Relaxed structures from a DFT study of P at the coincidence interface of Ir(111) with β-Si3N4(0001)

They can include metastable forms and reference structures, such as a clean host or a free molecule. Learned potentials proposed many of the starting structures, and made any amorphous part.

A slab (Ir125N96PSi72, net moment 0.9 μB), relaxed in r2SCAN with the first 67 atoms held:
294
Lattice="13.5935 0 0 -6.7967 11.7723 0 0 0 34.08" pbc="T T F"
N 4.512 0.007 15.265
N 11.263 1.143 15.309
N 2.021 1.412 15.267
N 6.974 1.462 15.267
Si 5.238 1.579 15.294
N 4.63 4.959 15.343
N 0.153 5.286 15.309
N 8.916 5.365 15.309
N -2.256 8.92 15.267
N 1.944 9.202 15.343
N 6.962 9.406 15.343
Si -1.286 10.365 15.294
Si -4.009 11.622 15.294
Si -1.24 2.526 15.41
Si 9.57 3.73 15.41
Si -1.59 5.539 15.41
Si 5.612 6.444 15.424
Si 2.74 7.608 15.424
Si 5.184 9.514 15.424
N 11.308 3.931 15.517
N 4.512 7.856 15.495
Si 10.638 0.276 16.682
Si 7.883 1.437 16.733
Si 1.588 2.211 16.733
N 4.718 2.366 16.71
N 2.419 3.825 16.675
Si 4.221 4.007 16.731
Si 1.216 5.178 16.682
Si 8.479 6.34 16.682
N 6.784 6.451 16.665
N 2.16 6.59 16.665
N -4.545 8.058 16.675
Si -2.731 8.146 16.733
Si 7.99 9.528 16.731
Si 1.325 10.032 16.731
N -0.345 10.422 16.71
N 4.593 10.525 16.665
N -4.431 10.778 16.71
N 2.068 11.683 16.675
N -0.155 2.509 16.801
N 9.012 2.798 16.801
N -2.118 6.487 16.801
Ir 4.514 1.592 18.641
Ir 10.074 1.666 18.585
Ir 0.295 3.995 18.585
Ir 9.963 6.134 18.585
Ir -3.658 10.989 18.641
Ir -0.913 10.986 18.641
Ir -0.835 1.588 18.661
Ir 8.554 3.848 18.661
Ir 7.115 6.255 18.73
Ir -0.98 6.359 18.661
Ir 1.825 6.401 18.73
Ir 4.596 10.91 18.73
Ir 11.308 3.931 18.84
Ir 3.032 3.961 18.783
Ir 5.827 3.951 18.783
Ir 8.624 8.521 18.783
Ir 0.473 8.669 18.783
Ir 7.236 10.947 18.783
Ir 1.879 11.084 18.783
Ir 1.815 1.53 18.889
Ir 7.179 1.582 18.889
Ir 4.49 6.31 18.857
Ir 3.184 8.647 18.857
Ir 5.862 8.61 18.857
Ir -2.255 8.682 18.889
P -1.332 8.667 5.347
N 4.514 0.02 6.516
N 11.31 3.933 6.518
N 4.521 7.847 6.517
N 11.297 1.089 6.722
N 2.05 1.433 6.725
N 6.982 1.389 6.719
N 4.486 5.007 6.715
N 0.195 5.32 6.729
N 8.853 5.366 6.72
N 2.097 9.298 6.725
N 6.985 9.259 6.717
Si -1.251 10.343 6.718
N -2.275 8.931 6.796
Si 5.393 1.462 6.941
Si -1.392 5.387 6.939
Si 2.838 0.057 6.964
Si 12.126 2.439 6.959
Si 9.611 3.972 6.957
Si 5.322 6.351 6.953
Si 2.822 7.89 6.958
Si 5.4 9.301 6.957
N 9.055 0.006 8.086
Si 10.806 0.194 8.062
Si 8.007 1.423 8.057
Si 1.532 2.312 8.06
N 4.717 2.473 8.143
N 2.249 3.926 8.091
Si 4.002 4.117 8.062
Si 1.213 5.351 8.068
Si 8.307 6.222 8.063
N 9.018 7.841 8.085
Si -2.844 8.002 8.127
Si 7.992 9.287 8.063
Si 1.545 10.163 8.062
N -0.233 10.361 8.125
N -4.489 10.699 8.141
N -0.254 2.537 8.161
N 9.085 2.87 8.154
N -2.09 6.386 8.152
N 6.534 6.447 8.156
N 2.289 6.792 8.158
N 4.715 10.311 8.157
N 4.516 0.01 9.525
N 11.337 1.013 9.583
N 1.974 1.438 9.576
N 7.031 1.483 9.571
Si 5.264 1.637 9.604
Si -1.246 2.466 9.626
Si 9.523 3.76 9.624
N 11.308 3.931 9.557
N 4.532 4.944 9.58
N 0.23 5.41 9.582
N 8.766 5.362 9.581
Si -1.531 5.553 9.626
Si 5.545 6.391 9.627
Si 2.729 7.687 9.625
N 4.513 7.854 9.556
N -2.276 8.866 9.563
N 1.988 9.29 9.581
N 7.022 9.333 9.581
Si 5.258 9.484 9.626
Si -1.24 10.32 9.557
Si -4.061 11.607 9.606
N 9.045 0.002 11.025
Si 10.806 0.185 11.016
Si 8.009 1.437 11.006
Si 1.523 2.314 11.007
N -0.25 2.489 11.049
N 4.751 2.501 11.02
N 9.044 2.888 11.048
N 2.247 3.932 11.026
Si 4.01 4.119 11.017
Si 1.21 5.368 11.018
Si 8.314 6.234 11.016
N -2.051 6.416 11.043
N 6.546 6.41 11.046
N 2.244 6.814 11.047
N 9.041 7.852 11.021
Si -2.791 8.037 11.012
Si 7.999 9.288 11.019
Si 1.522 10.155 11.013
N -0.251 10.321 11
N 4.746 10.339 11.047
N -4.558 10.733 11.022
N 4.513 0.008 12.426
N 2 1.441 12.446
N 7.012 1.463 12.444
N -2.272 8.887 12.443
Si -1.241 10.342 12.439
N 11.324 1.043 12.458
Si 5.239 1.629 12.451
Si -1.246 2.491 12.495
Si 9.543 3.75 12.494
N 11.309 3.932 12.504
N 4.529 4.974 12.465
N 0.208 5.389 12.459
N 8.8 5.36 12.457
Si -1.557 5.55 12.494
Si 5.556 6.423 12.496
Si 2.748 7.667 12.495
N 4.511 7.855 12.499
N 2.004 9.28 12.463
N 6.999 9.31 12.465
Si 5.229 9.476 12.496
Si -4.05 11.597 12.453
Si 10.814 0.194 13.896
Si 8.011 1.445 13.879
Si 1.517 2.318 13.88
N -0.255 2.484 13.935
N 4.744 2.499 13.878
N 9.041 2.897 13.934
N 2.251 3.94 13.935
Si 4.031 4.12 13.906
Si 1.199 5.372 13.896
Si 8.319 6.227 13.895
N -2.046 6.413 13.933
N 6.56 6.425 13.921
N 2.25 6.797 13.921
N 9.033 7.855 13.933
Si -2.788 8.031 13.88
Si 7.987 9.306 13.907
Si 1.516 10.138 13.904
N -0.244 10.333 13.873
N 4.727 10.344 13.921
N -4.557 10.733 13.879
N 2.252 11.77 13.935
Ir 11.317 0.819 20.843
Ir 0.403 5.488 20.844
Ir 8.612 5.475 20.844
Ir 0.422 0.787 20.996
Ir 3.198 0.764 20.951
Ir 5.828 0.762 20.952
Ir 8.602 0.817 21.022
Ir -0.931 3.138 21.004
Ir 1.762 3.138 21.019
Ir 4.485 3.136 20.956
Ir 9.948 3.147 21.004
Ir 7.238 3.155 20.995
Ir -2.279 5.496 21.004
Ir 3.112 5.493 20.971
Ir 5.866 5.467 20.985
Ir -3.624 7.824 21.019
Ir -0.919 7.839 20.997
Ir 7.252 7.818 20.971
Ir 1.772 7.871 20.983
Ir 4.512 7.851 21.02
Ir -4.985 10.185 20.954
Ir 0.443 10.232 20.955
Ir 3.17 10.242 20.972
Ir 5.899 10.217 20.985
Ir -2.286 10.257 20.953
Ir 1.79 0 23.196
Ir 4.512 0.004 23.216
Ir 7.23 0.009 23.179
Ir 9.955 -0.001 23.189
Ir 0.422 2.351 23.202
Ir 3.149 2.354 23.18
Ir 5.869 2.363 23.197
Ir 8.591 2.372 23.204
Ir 11.303 2.352 23.187
Ir -0.918 4.71 23.184
Ir 1.793 4.722 23.189
Ir 4.499 4.707 23.186
Ir 7.221 4.724 23.196
Ir 9.948 4.72 23.185
Ir -2.273 7.06 23.204
Ir 0.449 7.069 23.196
Ir 3.142 7.075 23.193
Ir 5.869 7.054 23.193
Ir 8.582 7.062 23.19
Ir -3.639 9.419 23.178
Ir -0.921 9.421 23.196
Ir 1.795 9.436 23.186
Ir 4.526 9.426 23.194
Ir 7.242 9.414 23.186
Ir 5.867 11.762 23.195
Ir 1.791 1.57 25.412
Ir 4.505 1.572 25.39
Ir 7.227 1.579 25.413
Ir 9.952 1.581 25.392
Ir 12.665 1.572 25.403
Ir 0.427 3.929 25.391
Ir 3.142 3.927 25.394
Ir 5.87 3.931 25.4
Ir 8.589 3.933 25.403
Ir 11.308 3.928 25.403
Ir -0.921 6.281 25.403
Ir 1.788 6.282 25.404
Ir 4.51 6.283 25.403
Ir 7.235 6.279 25.404
Ir 9.952 6.278 25.393
Ir -2.28 8.638 25.413
Ir 0.435 8.637 25.401
Ir 3.153 8.64 25.401
Ir 5.874 8.636 25.402
Ir 8.597 8.629 25.395
Ir -3.639 10.988 25.39
Ir -0.924 10.999 25.39
Ir 1.797 11.002 25.395
Ir 4.513 10.998 25.404
Ir 7.229 10.991 25.4
Ir 0.436 0.785 27.582
Ir 3.156 0.787 27.575
Ir 5.869 0.786 27.576
Ir 8.59 0.795 27.574
Ir 11.304 0.787 27.575
Ir -0.929 3.146 27.576
Ir 1.787 3.139 27.573
Ir 4.513 3.146 27.56
Ir 7.227 3.144 27.579
Ir 9.953 3.146 27.577
Ir -2.284 5.492 27.577
Ir 0.438 5.495 27.576
Ir 3.149 5.498 27.569
Ir 5.871 5.494 27.576
Ir 8.59 5.502 27.576
Ir -3.638 7.85 27.573
Ir 7.231 7.848 27.569
Ir -0.926 7.855 27.579
Ir 1.789 7.852 27.575
Ir 4.512 7.853 27.576
Ir -5.007 10.206 27.56
Ir -2.285 10.21 27.578
Ir 0.437 10.205 27.56
Ir 3.154 10.209 27.569
Ir 5.875 10.21 27.575
